Relaxed structures: amorphous Si70Sr30 oxide

A learned potential made each cell by melting and quenching, and set its density. DFT then relaxed only the atoms.

A cell of the glass (O51Si21Sr9), relaxed in r2SCAN:
81
Lattice="10.6906 0 0 0 10.6906 0 0 0 10.6906" pbc="T T T"
O 3.568 0.334 0.273
Si 9.935 1.675 0.424
O 0.245 0.451 0.481
O 6.167 0.544 0.603
O 6.136 6.842 0.558
O 8.229 9.488 0.66
Sr 7.484 4.841 0.909
O 1.568 7.287 0.917
O 5.119 3.969 1.149
O 5.095 8.864 1.094
Si 4.797 10.445 1.103
O 9.549 2.411 1.821
O 9.868 7.834 1.902
Si 5.744 7.618 2.08
Si 8.596 8.791 2.1
Sr 1.9 0.111 2.218
Si 0.732 7.49 2.331
Si 4.703 4.658 2.549
O 3.159 5.247 2.493
O 7.337 7.885 2.535
O 4.487 0.104 2.686
O 5.597 6.067 2.744
O 8.195 4.312 3.129
O 0.774 6.077 3.149
O 1.254 8.722 3.196
O 8.816 9.968 3.213
Si 8.848 2.879 3.26
O 5.016 8.316 3.495
O 7.779 1.69 3.562
O 1.58 3.543 3.579
Si 2.024 5.132 3.643
O 4.959 3.794 3.85
Si 4.972 9.856 3.952
O 1.053 1.006 4.212
Si 7.92 0.23 4.253
O 6.433 10.323 4.429
O 9.916 2.901 4.513
Si 0.809 2.526 4.57
Sr 7.282 6.015 4.632
O 3.875 10.191 5.089
O 2.444 5.464 5.158
O 9.121 7.722 5.331
Sr 0.083 9.746 5.265
O 8.683 0.308 5.642
Sr 4.105 3.671 5.908
O 1.414 2.806 6.091
O 6.087 5.061 6.533
Sr 1.135 6.774 6.701
Si 3.502 10.162 6.674
Si 8.789 7.934 6.883
O 2.266 9.191 6.946
O 3.047 1.021 7.143
O 7.231 8.45 7.106
Si 1.628 1.822 7.38
O 4.946 9.92 7.421
O 8.89 6.391 7.478
Sr 8.658 1.521 7.644
O 9.926 8.826 7.571
O 0.371 0.916 7.707
Si 6.38 4.374 7.936
O 5.587 2.986 8.106
Si 6.154 9.097 8.116
O 8.02 4.042 8.159
O 10.636 4.583 8.184
O 1.965 2.905 8.619
Si 9.128 5.232 8.577
O 1.529 7.148 9.001
O 5.431 7.943 8.959
O 7.031 10.176 9.036
O 5.957 5.343 9.213
Sr 0.866 9.523 9.157
Si 0.807 3.845 9.367
Si 5.273 6.651 9.912
Sr 4.261 2.62 10.105
O 10.48 2.86 10.127
O 9.09 5.6 10.087
O 3.72 6.376 10.245
O 8.523 1.204 10.309
O 1.632 4.837 10.33
Si 2.089 6.442 10.307
Si 7.476 10.647 10.54

A cell of the glass (O51Si21Sr9), relaxed in r2SCAN:
81
Lattice="10.6906 0 0 0 10.6906 0 0 0 10.6906" pbc="T T T"
O 3.596 7.115 0.114
O 8.16 10.137 0.163
Si 10.173 6.626 0.294
Sr 6.093 8.321 0.273
Sr 4.653 4.638 0.489
O 9.416 5.263 0.465
Si 1.586 10.081 0.733
O 1.054 6.599 0.772
O 2.423 0.744 0.957
O 9.465 7.979 0.954
Sr 10.419 3.118 1.092
O 0.01 10.386 1.053
Si 2.459 7.284 1.246
Si 9.297 9.575 1.206
O 6.518 0.925 1.298
O 6.24 6.189 1.316
O 2.853 3.332 1.578
O 2.146 8.847 1.616
O 5.924 3.435 1.984
Si 2.979 1.816 2.061
Si 5.916 1.943 2.449
O 4.404 1.327 2.646
O 2.957 6.542 2.628
O 8.754 9.795 2.717
Si 6.585 6.33 2.862
O 6.891 7.973 2.902
O 10.462 4.457 3.128
O 1.952 1.739 3.319
O 7.815 5.491 3.556
Si 7.863 8.933 3.779
O 6.66 1.762 3.926
O 5.264 6.114 3.859
Sr 2.132 4.308 4.006
Si 3.833 7.002 4.026
Si 9.284 4.894 4.095
O 4.051 8.551 4.126
O 0.949 10.236 4.521
O 6.955 9.993 4.629
Si 1.493 0.983 4.691
O 8.795 8.053 4.709
O 8.836 3.57 4.987
Si 7.217 0.829 5.115
O 0.445 2.176 5.124
O 9.858 6.012 5.126
O 2.922 6.393 5.217
Sr 0.787 8.066 5.239
O 8.759 1.07 5.507
Si 9.66 2.399 5.726
O 2.763 1.089 5.766
O 3.937 3.474 5.754
Sr 4.495 9.896 5.945
Si 8.604 6.877 6.024
Sr 6.014 4.776 6.155
O 6.961 7.542 6.283
O 6.36 0.915 6.509
Si 3.303 2.372 6.693
O 8.203 5.566 6.92
O 9.617 7.787 6.979
O 9.97 2.702 7.294
O 1.688 9.001 7.397
O 2.009 2.992 7.469
O 4.336 1.666 7.79
Si 6.368 7.569 7.81
Si 5.992 1.701 7.953
O 6.579 3.166 7.96
O 5.232 8.724 7.99
O 0.885 0.809 8.227
Si 0.664 2.423 8.212
O 5.595 6.229 8.3
Sr 3.241 7.32 8.389
Si 9.327 8.075 8.526
Si 0.923 9.91 8.479
O 7.697 7.973 8.826
O 10.045 9.504 8.793
Sr 8.65 4.225 8.938
O 6.469 0.845 9.288
O 10.152 6.955 9.365
O 0.381 3.215 9.533
O 1.75 9.62 9.877
Si 7.451 0.973 10.638
O 8.467 2.171 10.571

A cell of the glass (O51Si21Sr9), relaxed in r2SCAN:
81
Lattice="10.6906 0 0 0 10.6906 0 0 0 10.6906" pbc="T T T"
O 1.341 5.507 0.163
O 0.535 0.639 0.62
Si 7.928 10.254 0.765
O 7.421 3.622 0.856
O 4.887 7.838 1.045
Si 9.022 3.635 1.125
O 9.47 5.225 1.077
Si 0.278 5.864 1.356
O 0.123 7.459 1.494
O 9.153 9.495 1.455
Sr 6.689 6.038 1.571
O 6.764 0.135 1.723
O 2.892 9.394 1.966
O 2.457 2.922 2.066
Si 4.081 8.45 2.386
Si 9.93 8.482 2.455
O 9.342 3.048 2.585
O 0.9 5.135 2.635
Sr 1.502 0.56 2.774
O 8.686 7.551 3
Si 1.867 3.912 3.134
O 3.776 7.071 3.227
O 5.273 9.211 3.225
Si 6.22 10.516 3.221
O 0.134 9.253 3.506
O 5.476 1.049 3.973
O 0.866 2.965 4.043
O 7.592 10.222 4.039
Si 9.907 2.849 4.117
O 2.916 4.665 4.126
O 7.462 5.717 4.074
O 9.668 1.228 4.353
O 6.174 3.505 4.448
Si 8.641 6.823 4.484
Si 3.543 6.137 4.563
Si 8.43 0.462 5.047
O 10.1 6.567 5.013
Si 6.46 4.952 5.142
Si 5.89 2.083 5.201
O 9.36 3.768 5.246
O 5.024 5.776 5.171
O 7.822 7.814 5.531
O 2.578 6.773 5.647
O 7.396 1.515 5.737
Sr 0.939 8.567 5.711
Sr 0.899 4.754 6.228
O 9.002 10.142 6.181
O 4.93 2.163 6.441
O 6.99 4.914 6.625
Si 8.424 8.725 6.695
O 0.802 2.488 6.959
O 1.407 10.411 7.268
O 9.72 8.031 7.387
Sr 8.695 3.286 7.531
Si 1.192 1.23 7.84
O 7.3 8.943 7.853
Sr 5.107 5.045 8.047
O 9.938 5.339 8.031
O 2.502 5.143 8.531
Si 9.854 6.826 8.499
Sr 4.927 0.986 8.565
O 10.469 1.065 8.831
O 2.44 1.433 8.919
O 6.688 3.229 8.952
O 0.663 7.263 9.095
Si 7.241 8.15 9.264
O 8.513 7.145 9.446
O 5.807 7.348 9.361
Si 1.917 6.246 9.501
O 4.292 9.556 9.635
Sr 1.829 9.775 9.83
O 3.103 7.305 9.891
Si 4.517 8.088 10.152
Si 10.111 1.291 10.382
Sr 2.869 3.251 10.486
Si 6.117 3.37 10.454
O 7.192 9.183 10.481
O 8.57 0.742 10.576
O 5.309 4.785 10.619
O 5.082 2.169 10.687
O 9.909 2.906 10.673

A cell of the glass (O51Si21Sr9), relaxed in r2SCAN:
81
Lattice="10.6906 0 0 0 10.6906 0 0 0 10.6906" pbc="T T T"
O 4.311 3.501 0.196
O 5.899 1.302 0.293
O 8.533 6.336 0.787
O 5.003 8.688 0.767
Sr 10.552 10.364 0.771
Sr 10.146 4.422 1.002
Si 5.091 2.423 1.149
O 1.892 2.931 1.095
O 4.784 6.051 1.27
O 2.642 7.689 1.642
Si 4.303 7.539 1.671
O 8.641 8.931 1.775
O 6.19 3.385 1.887
O 0.036 7.28 1.944
Si 9.045 7.38 1.891
O 8.801 2.528 2.001
O 3.983 1.713 2.097
Sr 6.395 9.612 2.512
Si 2.543 2.42 2.57
Si 1.399 7.829 2.684
Si 7.527 2.898 2.813
O 1.082 9.477 2.817
O 1.431 1.321 3.068
O 4.84 7.78 3.208
O 8.46 6.727 3.317
O 10.281 4.716 3.449
O 2.894 3.654 3.505
O 6.757 1.689 3.618
Sr 5.085 5.258 3.573
O 7.654 4.241 3.807
Si 8.929 5.317 3.998
Si 1.159 10.644 3.989
O 1.77 7.193 4.097
O 10.354 10.652 4.691
O 5.172 10.617 4.895
Si 6.454 0.839 4.984
Sr 1.448 4.945 5.004
O 2.29 10.434 5.039
O 7.762 10.563 5.014
Sr 3.659 8.42 5.234
O 9.132 5.728 5.585
O 9.094 8.411 5.56
Si 9.167 10.028 5.588
O 4.479 6.016 5.898
O 6.872 6.973 6.135
O 6.303 1.9 6.21
Si 8.481 7.07 6.242
O 1.804 2.995 6.577
Sr 3.409 0.997 6.736
O 6.435 4.453 6.853
Si 5.742 5.973 6.886
O 9.189 10.514 7.143
Si 6.872 2.981 7.279
O 8.468 2.761 7.461
O 3.033 9.329 7.52
O 0.523 8.372 7.72
O 8.873 7.093 7.824
Si 1.482 3.586 7.994
O 1.58 5.25 7.975
O 5.613 6.432 8.412
Si 1.87 8.935 8.534
O 6.205 2.571 8.712
O 0.059 3.27 8.692
Si 10.016 7.839 8.674
Si 8.758 10.553 8.685
O 4.642 0.423 8.769
Si 9.23 2.781 8.919
O 7.162 10.688 8.985
O 2.554 3.035 9.113
Sr 4.878 8.667 9.117
O 2.524 7.479 9.177
Si 5.935 1.078 9.342
Si 1.587 6.187 9.324
O 9.414 1.17 9.408
O 9.294 9.158 9.397
O 0.062 6.73 9.643
O 1.406 9.876 9.714
O 8.529 3.709 9.973
Sr 6.589 5.286 10.415
O 2.037 5.162 10.527
Si 2.725 3.671 10.586

A cell of the glass (O51Si21Sr9), relaxed in r2SCAN:
81
Lattice="10.6906 0 0 0 10.6906 0 0 0 10.6906" pbc="T T T"
O 6.356 1.403 0.006
O 4.737 10.022 0.026
Sr 3.854 7.736 0.366
O 8.041 3.317 0.472
O 2.079 1.562 0.567
O 5.361 3.818 0.568
Si 8.879 4.677 0.76
Si 5.416 0.408 0.973
O 8.025 6.053 0.987
O 5.445 6.616 1.723
O 10.468 10.18 1.728
Sr 10.371 7.719 1.827
O 4.34 1.239 1.889
Si 2.798 1.673 1.984
O 6.472 10.469 2.038
O 9.707 4.37 2.132
Si 6.958 6.62 2.191
O 7.546 8.163 2.326
O 2.728 3.193 2.593
O 10.226 1.852 2.766
Si 0.289 0.399 2.902
Sr 5.18 4.266 2.903
O 1.92 0.714 3.002
O 1.494 7.031 3.082
Si 6.952 9.43 3.18
Si 9.988 3.336 3.366
O 7.193 5.734 3.494
O 8.19 10.131 3.937
O 6.369 2.568 4.025
Si 2.237 3.712 4.097
O 0.626 3.919 4.08
O 5.824 8.962 4.244
O 2.929 5.184 4.339
Si 2.276 6.732 4.398
O 0.055 10.395 4.373
O 8.87 3.337 4.538
O 9.556 7.931 4.483
O 3.525 7.754 4.592
Si 9.416 9.466 4.798
O 2.785 2.71 5.179
Si 7.434 2.683 5.15
Sr 8.621 5.89 5.405
Si 4.71 8.538 5.377
Sr 2.13 0.44 5.74
O 1.384 6.775 5.816
O 7.748 1.336 6.025
O 4.131 9.77 6.21
O 7.108 3.851 6.313
O 5.39 7.406 6.388
O 9.201 9.841 6.368
O 0.727 2.017 6.875
Si 8.273 0.265 7.119
O 5.009 2.477 7.324
Si 1.552 6.863 7.429
Sr 2.822 3.517 7.454
Si 6.03 3.661 7.543
O 5.163 5.066 7.602
O 3.13 6.583 7.727
Si 4.775 6.649 7.718
O 9.685 3.723 7.944
O 8.915 6.221 7.909
Si 10.37 2.26 8.012
O 7.234 10.184 8.049
O 0.808 5.573 8.135
O 1.001 8.248 8.059
O 9.203 1.123 8.173
Sr 4.941 0.213 8.29
Si 9.934 5.196 8.57
O 2.841 1.399 8.688
O 6.799 3.447 8.964
O 5.283 7.369 9.036
Sr 7.676 7.938 9.006
O 0.373 2.14 9.516
Si 0.62 8.772 9.614
O 1.072 10.357 9.641
Si 1.69 1.153 9.738
O 9.72 8.815 9.933
O 9.865 5.073 10.213
Si 6.511 3.071 10.528
Sr 9.145 0.508 10.66
O 1.437 7.906 10.669

A cell of the glass (O51Si21Sr9), relaxed in r2SCAN:
81
Lattice="10.6906 0 0 0 10.6906 0 0 0 10.6906" pbc="T T T"
O 0.078 7.904 0.173
O 8.514 9.422 0.237
Si 6.724 4.171 0.324
Si 4.363 3.805 0.351
O 4.559 7.09 0.48
O 0.536 0.592 0.707
Sr 8.346 1.128 0.695
O 3.123 2.987 0.972
Si 1.536 3.429 1.036
Si 9.509 8.427 1.06
O 7.874 3.537 1.191
O 5.381 4.618 1.303
O 1.612 5.042 1.265
O 8.623 7.196 1.589
O 2.348 9.775 1.862
Si 0.854 10.335 2.002
Si 4.428 7.427 2.083
O 0.604 2.95 2.24
O 10.319 9.315 2.217
O 4.691 9 2.254
O 2.954 6.948 2.515
Si 1.926 5.728 2.703
O 9.173 1.464 2.943
Si 3.612 10.059 2.876
O 4.266 0.784 3.043
Sr 8.786 5.286 3.005
O 5.57 6.794 3.015
O 0.966 0.627 3.32
Si 10.64 1.905 3.337
O 0.569 6.28 3.384
O 2.604 4.642 3.739
O 6.502 4.864 4.264
O 3.11 9.557 4.379
Si 5.703 6.253 4.54
Sr 7.452 0.689 4.556
O 0.171 2.675 4.749
Sr 3.344 1.801 4.977
O 8.391 3.39 5.009
Si 0.374 6.754 4.989
O 0.849 8.318 5.114
O 4.243 6.036 5.186
Si 2.914 5.123 5.301
O 5.864 2.444 5.351
Si 6.832 3.726 5.421
O 9.595 6.365 5.351
O 6.562 7.193 5.498
Si 2.186 9.067 5.619
O 1.565 5.908 5.785
Si 9.65 2.698 5.904
O 7.773 9.518 5.864
O 9.172 1.216 6.189
O 3.136 3.938 6.334
O 3.078 8.079 6.545
O 1.866 10.41 6.508
Si 6.934 8.388 6.574
O 6.74 4.411 6.849
O 10.094 3.635 7.097
O 5.483 9.019 7.054
O 3.666 1.345 7.405
Sr 8.663 5.624 7.596
Sr 9.512 10.007 7.637
Si 4.13 8.469 7.701
Sr 5.039 3.213 7.841
Si 2.664 0.22 7.89
O 7.68 7.87 7.907
Sr 1.319 4.387 8.125
O 0.548 8.572 8.33
O 4.522 7.168 8.632
O 3.45 9.651 8.582
O 1.583 0.834 8.92
O 10.596 6.036 8.959
O 9.683 1.236 9.401
Si 0.597 7.417 9.4
O 2.189 6.932 9.736
Si 0.46 1.34 9.948
O 3.771 4.86 9.87
O 7.044 5.232 9.887
Si 3.696 6.534 9.89
Sr 7.006 7.602 10.243
O 0.912 2.937 10.304
O 5.589 2.963 10.31
